Relaxed structures: In0.75Ga0.25P/Al0.0625Ga0.9375As on GaAs(001)

Each layer is strained to the substrate's lattice, and an alloy is one quasirandom cell.

A superlattice of the two layers (Al2As24Ga27In19P24), relaxed in r2SCAN:
96
Lattice="7.9917 0 0 0 7.9917 0 0 0 34.649" pbc="T T T"
In 0.005 4 0.745
Ga 3.993 4 0.701
In 0.006 7.99 0.743
In 3.993 7.988 0.696
P 2.124 4.008 2.146
P 5.871 4 2.127
P 2.024 7.978 2.244
P 5.971 7.987 2.226
In 2.069 2.019 3.709
In 5.925 2.021 3.7
In 5.929 5.97 3.715
In 2.073 5.97 3.755
P 7.989 2.012 5.118
P 7.976 5.982 5.163
P 4.002 2 5.341
P 4.027 5.992 5.385
Ga 4.014 0.021 6.677
In 7.964 0.022 6.655
Ga 4.016 3.975 6.672
In 7.965 3.976 6.659
P 2.1 0.001 8.036
P 2.094 3.994 8.012
P 5.881 0.099 8.131
P 5.892 3.9 8.107
In 2.047 2.012 9.546
Ga 5.927 2.016 9.538
In 2.062 5.977 9.543
In 5.936 5.98 9.542
P 7.883 1.999 10.872
P 4.091 2.091 11.045
P 0.003 5.998 10.972
P 4 5.896 11.145
In 4.015 0.023 12.505
In 7.968 0.029 12.454
Ga 4.019 3.971 12.495
In 7.973 3.971 12.451
P 2.089 3.966 13.868
P 5.906 3.987 13.913
P 1.981 0.02 13.974
P 6.008 0.004 14.02
In 2.013 5.961 15.435
In 2.013 2.023 15.479
In 5.981 2.025 15.495
In 5.983 5.963 15.481
P 0.006 2.018 17.014
P 3.992 2.002 17.04
P 0.014 5.97 16.994
P 3.985 5.987 17.02
Ga 0.005 3.999 18.32
Ga 3.992 3.999 18.328
Al 0.005 7.986 18.276
Ga 3.993 7.987 18.319
As 1.996 3.997 19.734
As 5.997 3.999 19.726
As 1.986 7.989 19.713
As 6.008 7.987 19.705
Ga 1.997 1.993 21.127
Ga 5.997 1.993 21.12
Ga 1.996 5.998 21.13
Ga 5.997 5.998 21.126
As -0.001 1.996 22.534
As 3.998 1.996 22.528
As 0 5.995 22.537
As 3.998 5.995 22.531
Ga 0 0 23.941
Ga 3.997 0.001 23.937
Ga 0 3.995 23.939
Ga 3.997 3.995 23.935
As 1.999 0.001 25.344
As 5.994 0 25.345
As 1.999 3.996 25.345
As 5.994 3.996 25.346
Ga 1.997 1.997 26.752
Ga 5.996 1.997 26.752
Ga 1.997 5.995 26.752
Ga 5.996 5.995 26.752
As 0.001 1.988 28.167
As 3.997 1.996 28.158
As 0.001 6.005 28.168
As 3.997 5.997 28.158
Al 0 0.001 29.598
Ga 3.997 0.001 29.572
Ga 0 3.996 29.557
Ga 3.997 3.996 29.559
As 2.015 0.001 30.998
As 5.979 0.002 31
As 1.998 3.996 30.96
As 5.995 3.996 30.963
Ga 2.018 2.017 32.392
Ga 5.977 2.017 32.397
Ga 2.017 5.976 32.39
Ga 5.977 5.976 32.394
As 0.005 2 33.759
As 3.994 2.094 33.824
As 3.995 5.9 33.818
As 0.003 5.993 33.753
